Relaxed point defects in GaAlO3 (C2/m)

Each is one defect in a periodic cell, named by the atoms that it adds and removes. Nearby atoms may have rearranged, and its site needn't be the most stable one. Unless it was free, the lattice is the bulk crystal's, which may come from another functional.

O in place of one Al atom (Al19Ga20O61, charge -5), loosely relaxed in r2SCAN:
100
Lattice="4.5989 -7.3859 5.5426 4.5989 7.3859 5.5426 -2.8069 0 11.0978" pbc="T T T"
Ga 1.137 -0.001 1.811
O 0.589 -0.001 3.621
Al 0.728 -1.512 4.658
Al 0.728 1.509 4.659
O 2.655 -4.431 5.182
O 2.565 -1.486 5.226
O 2.566 1.487 5.227
O 2.654 4.431 5.18
O 0.645 0.001 6.015
Al 2.545 -2.947 6.538
Al 2.484 0 6.545
Al 2.545 2.947 6.539
O 4.461 -5.932 6.934
O 4.373 -3.012 6.898
O 4.307 0 6.867
O 4.372 3.013 6.898
O 4.46 5.931 6.934
Ga 5.345 -1.494 7.153
Ga -0.714 0.003 7.245
Ga 5.344 1.495 7.153
Ga 5.578 -4.494 7.286
Ga 5.58 4.494 7.285
O 2.235 -4.442 7.643
O 2.234 4.443 7.642
O 2.209 -1.486 7.684
O 2.209 1.487 7.685
O 5.745 -1.46 8.969
O -0.169 0.001 8.955
O 5.745 1.459 8.969
O 5.518 -4.389 9.127
O 5.522 4.387 9.126
Ga 2.551 -4.361 9.433
Ga 2.549 4.359 9.432
Ga 2.479 -1.449 9.507
Ga 2.479 1.448 9.509
O 3.569 -2.89 9.844
O 3.588 -0.001 9.767
O 3.57 2.889 9.843
O 3.49 -5.815 9.964
O 3.491 5.812 9.961
Al 5.397 -2.908 10.145
Al -0.618 -1.469 10.122
Al 5.429 0 10.103
Al -0.618 1.469 10.123
Al 5.398 2.907 10.145
O 1.171 -4.502 10.678
O 1.127 -1.724 10.669
O 7.282 0 10.739
O 1.126 1.725 10.671
O 1.17 4.504 10.677
O -0.946 0 11.212
O 5.304 -1.471 11.441
O 5.304 1.472 11.442
O 5.258 -4.391 11.53
O 5.258 4.391 11.529
Al 0.95 -3.071 11.951
Al 0.951 3.075 11.952
Al 7.25 -1.473 12.094
Al 7.251 1.473 12.094
O 2.837 -5.935 12.436
O 2.768 -2.952 12.41
O 2.863 0.002 12.378
O 2.768 2.956 12.409
O 2.839 5.94 12.434
Ga 3.828 -4.418 12.707
Ga 3.841 -1.452 12.667
Ga 3.841 1.456 12.667
Ga 3.828 4.422 12.705
O 0.656 -4.645 13.105
O 0.657 4.651 13.103
O 6.867 0 13.201
O 0.107 -2.318 13.308
O 0.11 2.329 13.315
O 0.03 0.004 13.862
O 4.294 -4.386 14.439
O 4.348 -1.479 14.435
O 4.349 1.48 14.435
O 4.296 4.387 14.438
Ga 0.911 -1.374 14.711
Ga 0.914 1.377 14.714
Ga 1.117 -4.352 14.856
Ga 1.115 4.35 14.853
Ga 7.337 -0.001 14.971
O 2.156 -5.854 15.187
O 2.088 -2.832 15.165
O 2.155 0 15.214
O 2.09 2.834 15.166
O 2.156 5.853 15.186
Al 3.899 -2.912 15.534
Al 3.93 0.001 15.525
Al 3.9 2.914 15.533
O 5.824 0.001 16.21
O 3.728 -4.29 16.776
O 3.728 4.291 16.773
O 3.81 -1.423 16.875
O 3.811 1.425 16.876
Al 5.632 -1.402 17.521
Al 5.631 1.406 17.522
O 5.265 0.002 18.693
Ga 5.794 -0.001 20.475

O in place of one Al atom (Al19Ga20O61, charge -2, atomic moments summing to 0.9 μB), loosely relaxed in r2SCAN:
100
Lattice="4.5989 -7.3859 5.5426 4.5989 7.3859 5.5426 -2.8069 0 11.0978" pbc="T T T"
Ga 0.754 0.021 1.601
O 1.118 -0.013 3.417
Al 0.776 -1.477 4.537
Al 0.79 1.478 4.539
O 2.609 -4.408 5.191
O 2.577 -1.471 5.234
O 2.579 1.466 5.216
O 2.6 4.42 5.195
O 0.621 -0.001 5.876
Al 2.426 2.943 6.546
Al 2.444 -2.949 6.57
Al 2.423 0.014 6.575
O 4.271 -5.883 6.895
O 4.272 -2.967 6.885
O 4.253 -0.01 6.872
O 4.243 2.946 6.88
O 4.258 5.916 6.888
Ga 5.389 -4.444 7.213
Ga 5.303 -1.486 7.197
Ga -0.712 0.009 7.189
Ga 5.29 1.471 7.174
Ga 5.282 4.428 7.179
O 2.102 -4.429 7.657
O 2.11 -1.474 7.673
O 2.107 1.481 7.677
O 2.105 4.434 7.654
O -0.219 0.001 8.934
O 5.637 -4.396 9.02
O 5.736 -1.462 8.975
O 5.741 1.481 8.956
O 5.713 4.429 8.97
Ga 2.55 -4.417 9.433
Ga 2.522 4.418 9.441
Ga 2.488 -1.456 9.487
Ga 2.493 1.487 9.492
O 3.57 0.012 9.733
O 3.562 5.907 9.745
O 3.564 -5.915 9.756
O 3.566 -2.933 9.77
O 3.588 2.96 9.75
Al 5.377 -2.935 10.103
Al -0.605 -1.444 10.107
Al 5.386 0.014 10.087
Al -0.588 1.451 10.117
Al 5.394 2.956 10.083
O 1.188 -4.483 10.721
O 1.14 -1.71 10.663
O 7.212 0.011 10.741
O 1.148 1.704 10.667
O 1.187 4.495 10.731
O -0.975 -0.005 11.25
O 5.216 -4.43 11.446
O 5.249 -1.486 11.417
O 5.25 1.503 11.412
O 5.223 4.438 11.43
Al 1.04 -3.011 11.95
Al 7.052 -1.48 12.076
Al 7.062 1.488 12.079
Al 0.991 2.936 12.057
O 2.843 -5.909 12.389
O 2.825 -2.935 12.416
O 2.93 0.005 12.408
O 2.819 2.95 12.426
O 2.846 5.928 12.384
Ga 3.859 -4.418 12.729
Ga 3.885 -1.452 12.725
Ga 3.875 1.47 12.724
Ga 3.852 4.43 12.722
O 0.766 -0.442 13.098
O 0.686 -4.438 13.167
O 6.702 0.006 13.189
O 0.658 4.508 13.162
O 0.317 1.878 13.333
O 0.508 -1.818 13.369
O 4.288 -4.403 14.481
O 4.318 -1.475 14.516
O 4.331 1.491 14.513
O 4.271 4.409 14.488
Ga 1.125 -4.417 14.95
Ga 1.052 1.483 14.901
Ga 1.104 4.398 14.931
Ga 7.123 -0.001 14.971
Ga 1.163 -1.456 15.133
O 2.161 -5.884 15.231
O 2.15 5.87 15.238
O 2.168 -2.945 15.298
O 2.153 0.047 15.321
O 2.139 2.929 15.306
Al 3.989 -2.957 15.613
Al 3.979 0.015 15.61
Al 3.945 2.957 15.603
O 5.785 0.008 16.278
O 3.776 -4.353 16.904
O 3.801 -1.438 16.953
O 3.816 1.47 16.962
O 3.783 4.375 16.954
Al 5.619 -1.454 17.61
Al 5.62 1.469 17.619
O 5.284 0.014 18.739
Ga 5.758 -0.007 20.527

O in place of one Al atom (Al19Ga20O61, charge -4, atomic moments summing to 0.9 μB), relaxed in r2SCAN:
100
Lattice="4.5989 -7.3859 5.5426 4.5989 7.3859 5.5426 -2.8069 0 11.0978" pbc="T T T"
Ga 1.096 0.001 1.74
O 0.814 0 3.576
Al 0.744 -1.497 4.618
Al 0.744 1.498 4.618
O 2.644 -4.424 5.19
O 2.579 -1.471 5.206
O 2.58 1.472 5.206
O 2.644 4.425 5.19
O 0.636 0.001 5.975
Al 2.514 -2.949 6.543
Al 2.467 0.001 6.546
Al 2.514 2.951 6.543
O 4.417 -5.94 6.924
O 4.337 -3.001 6.889
O 4.289 0.001 6.871
O 4.337 3.002 6.889
O 4.416 5.941 6.924
Ga 5.317 -1.492 7.17
Ga -0.728 0.001 7.209
Ga 5.317 1.493 7.17
Ga 5.494 -4.481 7.257
Ga 5.494 4.482 7.257
O 2.2 -4.44 7.651
O 2.189 -1.485 7.674
O 2.189 1.486 7.674
O 2.2 4.442 7.65
O -0.182 0 8.921
O 5.741 -1.463 8.971
O 5.741 1.464 8.971
O 5.557 -4.383 9.091
O 5.557 4.384 9.091
Ga 2.548 -4.384 9.442
Ga 2.548 4.385 9.442
Ga 2.488 -1.455 9.499
Ga 2.488 1.456 9.499
O 3.568 -2.909 9.83
O 3.586 0 9.758
O 3.569 2.91 9.83
O 3.513 -5.867 9.878
O 3.513 5.868 9.878
Al 5.393 -2.914 10.134
Al -0.609 -1.463 10.096
Al 5.42 0 10.101
Al -0.609 1.464 10.096
Al 5.393 2.915 10.134
O 1.177 -4.492 10.703
O 1.13 -1.709 10.661
O 7.267 0.001 10.744
O 1.13 1.71 10.661
O 1.177 4.493 10.703
O -0.978 0.001 11.166
O 5.298 -1.481 11.437
O 5.298 1.482 11.437
O 5.247 -4.411 11.503
O 5.247 4.413 11.503
Al 0.969 -3.019 11.969
Al 0.969 3.019 11.969
Al 7.203 -1.472 12.096
Al 7.203 1.473 12.096
O 2.831 -5.921 12.41
O 2.782 -2.937 12.422
O 2.892 0.001 12.396
O 2.783 2.938 12.422
O 2.831 5.923 12.41
Ga 3.832 -4.413 12.71
Ga 3.865 -1.449 12.69
Ga 3.865 1.451 12.69
Ga 3.832 4.414 12.71
O 0.648 -4.561 13.132
O 0.648 4.562 13.132
O 6.807 0.001 13.198
O 0.144 -2.177 13.333
O 0.144 2.178 13.332
O 0.228 0 13.559
O 4.29 -4.386 14.451
O 4.351 -1.476 14.47
O 4.352 1.477 14.47
O 4.29 4.387 14.451
Ga 0.979 -1.373 14.78
Ga 0.979 1.374 14.779
Ga 1.123 -4.353 14.894
Ga 1.122 4.353 14.894
Ga 7.201 0 14.981
O 2.159 -5.846 15.183
O 2.109 -2.84 15.199
O 2.109 2.841 15.198
O 2.159 5.847 15.183
O 2.163 0 15.27
Al 3.921 -2.922 15.563
Al 3.95 0 15.568
Al 3.92 2.923 15.563
O 5.792 0.001 16.253
O 3.744 -4.309 16.821
O 3.743 4.31 16.821
O 3.809 -1.437 16.917
O 3.809 1.438 16.917
Al 5.615 -1.433 17.573
Al 5.615 1.434 17.573
O 5.277 0.001 18.725
Ga 5.799 0 20.512

Ga in place of one O atom (Al20Ga21O59, charge +1), loosely relaxed in r2SCAN:
100
Lattice="4.5989 -7.3859 5.5426 4.5989 7.3859 5.5426 -2.8069 0 11.0978" pbc="T T T"
Ga 0.524 -0.002 1.372
Ga 2.136 -0.001 2.951
Al 0.742 -1.643 4.75
Al 0.742 1.641 4.75
O 2.542 -4.419 5.214
O 2.542 4.416 5.214
O 2.564 -1.57 5.337
O 2.566 1.568 5.339
O 0.62 -0.001 5.794
Al 2.429 -2.987 6.616
Al 2.427 -0.001 6.604
Al 2.429 2.984 6.615
O 4.16 5.849 6.748
O 4.159 -5.853 6.75
O 4.247 -2.973 6.933
O 4.244 -0.002 6.879
O 4.247 2.97 6.933
Ga -0.744 0 7.146
Ga 5.272 -4.467 7.211
Ga 5.29 -1.486 7.187
Ga 5.29 1.483 7.187
Ga 5.273 4.464 7.21
O 2.056 -4.451 7.691
O 2.044 -1.48 7.697
O 2.044 1.477 7.697
O 2.057 4.449 7.691
O -0.263 -0.001 8.89
O 5.721 -4.465 9.003
O 5.714 -1.477 8.969
O 5.714 1.474 8.969
O 5.72 4.463 9.003
Ga 2.535 -1.49 9.449
Ga 2.535 1.488 9.449
Ga 2.513 -4.453 9.46
Ga 2.514 4.451 9.459
O 3.619 -5.93 9.714
O 3.62 5.929 9.713
O 3.558 -2.977 9.769
O 3.556 -0.001 9.755
O 3.558 2.974 9.769
Al -0.634 -1.468 10.033
Al -0.634 1.466 10.033
Al 5.369 -2.927 10.087
Al 5.367 -0.002 10.075
Al 5.369 2.924 10.087
O 1.185 -1.49 10.735
O 7.157 -0.001 10.735
O 1.185 1.489 10.736
O 1.18 -4.427 10.766
O 1.18 4.425 10.765
O -0.775 -0.001 11.25
O 5.19 -1.474 11.424
O 5.19 1.472 11.424
O 5.171 -4.374 11.497
O 5.171 4.372 11.497
Al 1.075 -0.001 11.938
Al 0.986 -2.956 12.087
Al 6.963 -1.486 12.08
Al 6.963 1.484 12.08
Al 0.986 2.955 12.086
O 2.84 -5.895 12.375
O 2.839 -0.001 12.411
O 2.841 5.894 12.373
O 2.789 -2.917 12.452
O 2.789 2.915 12.452
Ga 3.81 -4.396 12.783
Ga 3.875 -1.472 12.757
Ga 3.875 1.47 12.757
Ga 3.809 4.395 12.783
O 0.669 -4.414 13.225
O 0.638 -1.409 13.195
O 6.673 -0.001 13.199
O 0.638 1.406 13.196
O 0.671 4.413 13.224
O 4.294 -4.415 14.534
O 4.35 -1.487 14.522
O 4.35 1.485 14.522
O 4.295 4.413 14.534
Ga 1.089 -4.412 15.018
Ga 7.126 -0.001 14.971
Ga 1.089 4.411 15.018
Ga 1.114 -1.414 15.09
Ga 1.115 1.413 15.09
O 2.139 -5.907 15.249
O 2.139 5.906 15.248
O 2.131 -2.926 15.319
O 2.26 0 15.349
O 2.131 2.925 15.319
Al 3.959 -2.945 15.648
Al 4.038 -0.001 15.634
Al 3.959 2.944 15.648
O 5.807 -0.001 16.292
O 3.798 -4.447 16.985
O 3.826 -1.491 16.982
O 3.826 1.49 16.983
O 3.798 4.445 16.984
Al 5.61 -1.492 17.651
Al 5.609 1.491 17.652
O 5.272 -0.001 18.731
Ga 5.679 -0.001 20.511

Ga in place of one O atom (Al20Ga21O59, charge +3), loosely relaxed in r2SCAN:
100
Lattice="4.5989 -7.3859 5.5426 4.5989 7.3859 5.5426 -2.8069 0 11.0978" pbc="T T T"
Ga 0.091 -0.001 0.4
Ga 1.846 -0.002 2.551
Al 0.743 -1.621 4.703
Al 0.743 1.619 4.703
O 2.575 -1.471 5.211
O 2.575 1.468 5.211
O 2.579 -4.428 5.262
O 2.579 4.426 5.263
O 0.617 -0.001 5.807
Al 2.437 -2.966 6.609
Al 2.455 -0.001 6.559
Al 2.437 2.964 6.61
O 4.192 -5.931 6.948
O 4.255 -2.955 6.925
O 4.27 -0.001 6.894
O 4.255 2.953 6.924
O 4.192 5.929 6.948
Ga 5.263 -4.464 7.227
Ga 5.323 -1.48 7.203
Ga -0.708 -0.001 7.191
Ga 5.323 1.478 7.203
Ga 5.263 4.462 7.226
O 2.053 -4.412 7.726
O 2.061 -1.465 7.665
O 2.061 1.464 7.665
O 2.054 4.41 7.726
O 5.734 -4.426 9.01
O 5.811 -1.442 8.99
O -0.295 -0.001 8.993
O 5.811 1.44 8.99
O 5.733 4.424 9.009
Ga 2.53 -1.478 9.435
Ga 2.53 1.476 9.435
Ga 2.549 -4.419 9.485
Ga 2.549 4.417 9.486
O 3.601 -5.912 9.758
O 3.583 -2.935 9.779
O 3.563 -0.001 9.757
O 3.584 2.933 9.778
O 3.602 5.91 9.757
Al 5.399 -2.92 10.099
Al -0.593 -1.492 10.074
Al 5.35 -0.001 10.12
Al -0.593 1.49 10.074
Al 5.399 2.917 10.099
O 1.186 -4.403 10.769
O 1.19 -1.461 10.774
O 7.274 -0.001 10.798
O 1.19 1.459 10.774
O 1.186 4.401 10.769
O 5.226 -1.464 11.43
O 5.225 1.462 11.429
O 5.203 -4.396 11.489
O -0.816 -0.001 11.49
O 5.203 4.394 11.489
Al 1.162 -0.001 11.997
Al 0.995 -2.963 12.117
Al 0.995 2.96 12.118
Al 6.961 -1.525 12.185
Al 6.96 1.523 12.185
O 2.832 -5.915 12.441
O 2.887 -0.001 12.433
O 2.833 5.913 12.441
O 2.798 -2.923 12.462
O 2.797 2.921 12.461
Ga 3.827 -4.41 12.771
Ga 3.903 -1.487 12.754
Ga 3.903 1.485 12.754
Ga 3.827 4.408 12.77
O 0.686 -4.448 13.236
O 6.618 -0.001 13.218
O 0.687 4.447 13.237
O 0.617 -1.374 13.27
O 0.615 1.373 13.27
O 4.275 -4.45 14.542
O 4.313 -1.5 14.525
O 4.313 1.498 14.525
O 4.275 4.447 14.542
Ga 1.082 -4.47 15.029
Ga 7.157 -0.001 14.964
Ga 1.082 4.469 15.03
Ga 1.184 -1.505 15.074
Ga 1.184 1.503 15.075
O 2.15 -3.012 15.326
O 2.182 -0.001 15.322
O 2.15 3.01 15.326
O 2.067 -6.048 15.402
O 2.067 6.047 15.403
Al 3.97 -2.961 15.643
Al 4.006 -0.001 15.616
Al 3.97 2.959 15.644
O 5.804 -0.001 16.25
O 3.815 1.51 16.95
O 3.804 -4.483 17.005
O 3.815 -1.512 16.95
O 3.804 4.481 17.004
Al 5.627 -1.507 17.566
Al 5.627 1.505 17.566
O 5.197 -0.001 18.578
Ga 5.444 -0.001 20.292

Ga in place of one O atom (Al20Ga21O59, charge +5), loosely relaxed in r2SCAN:
100
Lattice="4.5989 -7.3859 5.5426 4.5989 7.3859 5.5426 -2.8069 0 11.0978" pbc="T T T"
Ga -0.303 -0.001 2.563
O 1.218 -0.001 3.521
Al 0.863 -1.472 4.616
Al 0.863 1.471 4.616
O 2.616 -4.497 5.152
O 2.645 -1.507 5.244
O 2.645 1.505 5.244
O 2.615 4.496 5.153
O 0.642 -0.001 5.935
Al 2.461 -2.962 6.549
Al 2.461 2.961 6.549
Al 2.422 -0.001 6.583
O 4.325 -6.051 6.756
O 4.324 6.049 6.756
O 4.275 -3.074 6.876
O 4.23 0 6.894
O 4.275 3.074 6.875
Ga 5.187 -1.536 7.087
Ga 5.187 1.536 7.086
Ga 5.393 -4.532 7.158
Ga 5.393 4.531 7.157
Ga -0.697 -0.001 7.256
O 2.12 -4.456 7.64
O 2.119 4.455 7.641
O 2.086 -1.512 7.66
O 2.087 1.511 7.66
O 5.725 -4.478 8.95
O 5.715 -1.355 8.944
Ga 7.04 0.002 8.868
O 5.716 1.358 8.942
O 5.725 4.477 8.949
O -0.206 -0.001 9.064
Ga 2.574 -4.454 9.424
Ga 2.459 -1.529 9.435
Ga 2.459 1.528 9.436
Ga 2.573 4.454 9.425
O 3.569 -6.039 9.581
O 3.569 6.039 9.581
O 3.594 -2.947 9.732
O 3.594 2.947 9.733
O 3.397 0 9.755
Al -0.454 -1.656 9.907
Al -0.455 1.655 9.907
Al 5.409 -3.008 10.046
Al 5.409 3.007 10.044
Al 5.015 -0.002 10.321
O 7.279 0.001 10.722
O 1.268 -4.448 10.78
O 1.151 -1.413 10.799
O 1.15 1.412 10.799
O 1.267 4.446 10.781
O 5.259 -4.413 11.381
O 5.217 -1.454 11.437
O 5.217 1.451 11.436
O 5.26 4.411 11.381
Al 6.993 -1.559 12.038
Al 6.993 1.557 12.036
Al 1.06 -2.96 12.145
Al 1.06 2.959 12.145
Al 1.261 -0.001 12.18
O 2.925 -5.891 12.413
O 2.878 -2.919 12.429
O 3.003 -0.001 12.449
O 2.877 2.918 12.429
O 2.925 5.889 12.414
Ga 3.928 -4.394 12.679
Ga 3.928 4.392 12.679
Ga 3.944 -1.511 12.856
Ga 3.944 1.509 12.855
O 0.707 -1.44 13.194
O 6.852 0 13.167
O 0.706 1.438 13.194
O 0.74 -4.448 13.268
O 0.739 4.447 13.268
O 4.457 -4.311 14.444
O 4.457 4.309 14.444
O 4.486 -1.416 14.59
O 4.487 1.414 14.59
Ga 1.25 -4.46 15.029
Ga 1.125 -1.481 14.989
Ga 6.792 0 15.035
Ga 1.124 1.48 14.989
Ga 1.25 4.459 15.029
O 2.235 -2.932 15.289
O 2.182 -0.001 15.296
O 2.235 2.931 15.288
O 2.35 -5.935 15.384
O 2.351 5.934 15.386
Al 4.05 -2.904 15.668
Al 3.946 -0.001 15.741
Al 4.051 2.902 15.667
O 5.747 -0.001 16.447
O 3.898 -4.409 16.946
O 3.899 4.407 16.946
O 3.836 -1.48 17.031
O 3.836 1.479 17.03
Al 5.704 -1.522 17.669
Al 5.705 1.52 17.668
O 5.468 -0.001 18.766
Ga 6.374 -0.001 21.909

Ga in place of one O atom (Al20Ga21O59, charge -1), loosely relaxed in r2SCAN:
100
Lattice="4.5989 -7.3859 5.5426 4.5989 7.3859 5.5426 -2.8069 0 11.0978" pbc="T T T"
Ga 0.599 -0.094 1.409
Ga 1.933 0.119 3.152
Al 0.807 1.617 4.63
Al 0.756 -1.623 4.788
O 2.566 -4.427 5.221
O 2.549 4.437 5.221
O 2.551 -1.567 5.382
O 2.672 1.586 5.416
O 0.619 -0.016 5.887
Al 2.445 -2.971 6.612
Al 2.43 0.012 6.607
Al 2.469 2.991 6.617
O 4.129 5.829 6.714
O 4.203 -5.912 6.76
O 4.257 -2.987 6.922
O 4.252 0.009 6.916
O 4.292 3.035 6.974
Ga 5.274 -4.496 7.227
Ga 5.279 -1.491 7.18
Ga -0.75 -0.022 7.156
Ga 5.28 1.512 7.19
Ga 5.349 4.546 7.253
O 2.086 -4.447 7.684
O 2.065 -1.475 7.711
O 2.06 1.498 7.731
O 2.046 4.447 7.702
O -0.275 0.002 8.892
O 5.733 -4.322 8.99
O 5.721 -1.443 8.967
O 5.724 1.491 8.974
O 5.714 4.439 9.061
Ga 2.564 -1.455 9.443
Ga 2.523 -4.416 9.458
Ga 2.53 1.502 9.482
Ga 2.516 4.46 9.468
O 3.573 -2.944 9.748
O 3.622 5.937 9.731
O 3.585 -5.879 9.762
O 3.581 0.03 9.758
O 3.558 2.984 9.801
Al -0.61 -1.473 10.031
Al -0.636 1.461 10.046
Al 5.377 -2.9 10.092
Al 5.383 0.017 10.074
Al 5.379 2.929 10.107
O 1.176 -4.443 10.748
O 1.194 -1.489 10.656
O 7.16 0.009 10.733
O 1.178 1.488 10.751
O 1.168 4.422 10.76
O -0.759 -0.002 11.231
O 5.188 -1.462 11.433
O 5.214 1.482 11.433
O 5.228 -4.41 11.466
O 5.171 4.362 11.521
Al 1.062 -3.009 12.037
Al 1.044 -0.05 11.996
Al 6.951 -1.483 12.091
Al 7.007 1.482 12.079
Al 0.976 2.935 12.095
O 2.891 -3.02 12.346
O 2.833 -5.92 12.395
O 2.864 0.016 12.368
O 2.789 2.905 12.449
O 2.826 5.878 12.371
Ga 3.898 -4.466 12.759
Ga 3.816 -1.5 12.752
Ga 3.888 1.465 12.757
Ga 3.8 4.385 12.78
O 0.943 -1.557 13.041
O 0.685 -4.44 13.21
O 6.678 0.006 13.209
O 0.638 1.418 13.197
O 0.686 4.409 13.226
O 4.282 -4.422 14.538
O 4.345 -1.496 14.507
O 4.352 1.485 14.523
O 4.288 4.399 14.524
Ga 0.97 -1.343 14.921
Ga 1.106 -4.372 15.005
Ga 7.154 0.03 14.98
Ga 1.091 4.404 15.028
Ga 1.112 1.377 15.08
O 2.136 -5.89 15.249
O 2.152 5.901 15.236
O 2.093 -2.864 15.3
O 2.267 -0.02 15.348
O 2.129 2.914 15.312
Al 3.916 -2.94 15.639
Al 4.024 -0.013 15.625
Al 3.947 2.941 15.655
O 5.8 -0.012 16.287
O 3.789 -4.441 16.979
O 3.829 -1.497 16.987
O 3.828 1.483 16.988
O 3.823 4.435 16.965
Al 5.601 -1.506 17.65
Al 5.613 1.471 17.654
O 5.278 -0.016 18.739
Ga 5.697 0.005 20.523

Ga in place of one O atom (Al20Ga21O59, charge -3), loosely relaxed in r2SCAN:
100
Lattice="4.5989 -7.3859 5.5426 4.5989 7.3859 5.5426 -2.8069 0 11.0978" pbc="T T T"
Ga 0.639 0.004 1.405
Ga 1.76 -0.008 3.239
Al 0.813 -1.581 4.668
Al 0.818 1.571 4.679
O 2.551 -4.447 5.232
O 2.554 4.447 5.233
O 2.646 1.576 5.449
O 2.652 -1.576 5.451
O 0.621 0.007 6.008
Al 2.477 -2.984 6.614
Al 2.426 -0.001 6.617
Al 2.479 2.984 6.613
O 4.135 -5.892 6.708
O 4.135 5.898 6.716
O 4.294 -3.076 6.97
O 4.254 -0.001 6.951
O 4.294 3.077 6.967
Ga 5.247 -1.533 7.182
Ga -0.781 0.003 7.163
Ga 5.245 1.534 7.18
Ga 5.348 -4.623 7.297
Ga 5.35 4.627 7.295
O 2.046 -4.446 7.698
O 2.081 -1.503 7.742
O 2.084 1.503 7.741
O 2.046 4.446 7.696
O -0.304 -0.002 8.891
O 5.712 -1.467 8.972
O 5.709 1.461 8.971
O 5.743 -4.323 9.058
O 5.733 4.312 9.058
Ga 2.5 -4.435 9.468
Ga 2.555 -1.484 9.471
Ga 2.557 1.469 9.469
Ga 2.499 4.423 9.465
O 3.57 -5.888 9.781
O 3.562 -2.97 9.778
O 3.588 -0.007 9.754
O 3.56 2.959 9.776
O 3.559 5.878 9.793
Al -0.63 -1.469 10.036
Al -0.627 1.468 10.034
Al 5.373 -2.912 10.116
Al 5.378 -0.003 10.066
Al 5.37 2.905 10.116
O 1.14 -4.435 10.745
O 1.176 -1.503 10.661
O 7.135 0 10.729
O 1.176 1.499 10.656
O 1.142 4.433 10.745
O -0.745 0.001 11.201
O 5.19 -1.477 11.44
O 5.187 1.475 11.441
O 5.214 -4.405 11.491
O 5.217 4.408 11.492
Al 1.032 -2.988 12.037
Al 1.028 -0.001 12.021
Al 1.037 2.99 12.035
Al 6.966 -1.48 12.091
Al 6.963 1.481 12.093
O 2.867 -3.006 12.346
O 2.887 -0.005 12.305
O 2.874 3.014 12.336
O 2.796 -5.901 12.388
O 2.797 5.904 12.396
Ga 3.869 -4.455 12.749
Ga 3.816 -1.499 12.753
Ga 3.803 1.498 12.752
Ga 3.874 4.46 12.75
O 0.934 -1.534 13.045
O 0.958 1.535 13.038
O 0.677 -4.43 13.211
O 6.656 0 13.222
O 0.679 4.431 13.21
O 4.253 -4.407 14.523
O 4.316 -1.496 14.511
O 4.313 1.495 14.509
O 4.25 4.406 14.524
Ga 0.929 -1.315 14.929
Ga 0.918 1.308 14.918
Ga 1.083 -4.372 15.016
Ga 7.171 -0.003 14.99
Ga 1.084 4.369 15.016
O 2.13 -5.892 15.233
O 2.127 5.891 15.237
O 2.07 -2.863 15.295
O 2.231 -0.001 15.342
O 2.066 2.859 15.293
Al 3.879 -2.942 15.649
Al 3.975 0 15.617
Al 3.876 2.939 15.646
O 5.77 0 16.278
O 3.798 -4.445 16.964
O 3.806 -1.495 16.989
O 3.806 1.492 16.988
O 3.798 4.443 16.963
Al 5.582 -1.485 17.649
Al 5.58 1.487 17.649
O 5.257 0.001 18.743
Ga 5.685 -0.001 20.532

Ga in place of one O atom (Al20Ga21O59, charge +2, atomic moments summing to 0.7 μB), loosely relaxed in r2SCAN:
100
Lattice="4.5989 -7.3859 5.5426 4.5989 7.3859 5.5426 -2.8069 0 11.0978" pbc="T T T"
Ga 0.463 -0.002 1.221
Ga 2.076 -0.001 2.877
Al 0.718 -1.636 4.727
Al 0.718 1.633 4.727
O 2.543 -4.415 5.214
O 2.57 -1.516 5.247
O 2.571 1.514 5.249
O 2.542 4.412 5.214
O 0.616 -0.001 5.789
Al 2.422 -2.986 6.599
Al 2.434 -0.001 6.574
Al 2.422 2.984 6.599
O 4.15 -5.841 6.793
O 4.15 5.837 6.793
O 4.239 -2.959 6.903
O 4.246 -0.001 6.868
O 4.239 2.956 6.904
Ga 5.271 -4.442 7.207
Ga 5.29 -1.479 7.193
Ga -0.73 -0.001 7.161
Ga 5.29 1.476 7.193
Ga 5.271 4.439 7.207
O 2.04 -4.443 7.687
O 2.055 -1.478 7.664
O 2.055 1.476 7.664
O 2.04 4.441 7.687
O -0.238 -0.001 8.913
O 5.705 -4.456 8.997
O 5.718 -1.475 8.971
O 5.718 1.472 8.971
O 5.705 4.454 8.996
Ga 2.525 -1.488 9.432
Ga 2.525 1.486 9.432
Ga 2.511 -4.448 9.452
Ga 2.512 4.446 9.452
O 3.599 -5.931 9.713
O 3.545 -0.001 9.749
O 3.6 5.929 9.712
O 3.549 -2.969 9.767
O 3.55 2.968 9.767
Al -0.614 -1.473 10.041
Al -0.615 1.471 10.041
Al 5.362 -2.927 10.081
Al 5.36 -0.001 10.076
Al 5.362 2.924 10.081
O 7.166 -0.001 10.746
O 1.185 -4.429 10.772
O 1.198 -1.488 10.767
O 1.198 1.486 10.768
O 1.185 4.427 10.772
O -0.755 -0.001 11.288
O 5.186 -1.475 11.418
O 5.186 1.473 11.418
O 5.179 -4.39 11.487
O 5.179 4.388 11.487
Al 1.112 -0.001 11.953
Al 0.996 -2.967 12.095
Al 6.947 -1.491 12.09
Al 6.947 1.488 12.09
Al 0.996 2.966 12.095
O 2.842 -5.9 12.399
O 2.849 -0.001 12.436
O 2.843 5.899 12.398
O 2.789 -2.918 12.478
O 2.788 2.916 12.477
Ga 3.82 -4.402 12.786
Ga 3.887 -1.476 12.759
Ga 3.887 1.474 12.759
Ga 3.82 4.4 12.786
O 0.669 -4.421 13.23
O 6.653 -0.001 13.199
O 0.67 4.42 13.23
O 0.616 -1.373 13.272
O 0.616 1.372 13.272
O 4.324 -4.428 14.538
O 4.328 -1.485 14.532
O 4.328 1.483 14.532
O 4.324 4.426 14.537
Ga 1.085 -4.454 15.019
Ga 7.11 -0.001 14.971
Ga 1.085 4.453 15.02
Ga 1.19 -1.496 15.101
Ga 1.189 1.495 15.102
O 2.147 -5.933 15.29
O 2.165 -2.993 15.327
O 2.206 -0.001 15.338
O 2.165 2.992 15.327
O 2.147 5.932 15.29
Al 4.017 -0.001 15.644
Al 3.985 -2.957 15.652
Al 3.985 2.956 15.652
O 5.798 -0.001 16.297
O 3.812 -4.465 17.001
O 3.817 -1.491 16.978
O 3.817 1.489 16.978
O 3.812 4.463 17.001
Al 5.613 -1.487 17.644
Al 5.613 1.485 17.644
O 5.26 -0.001 18.726
Ga 5.661 -0.001 20.493
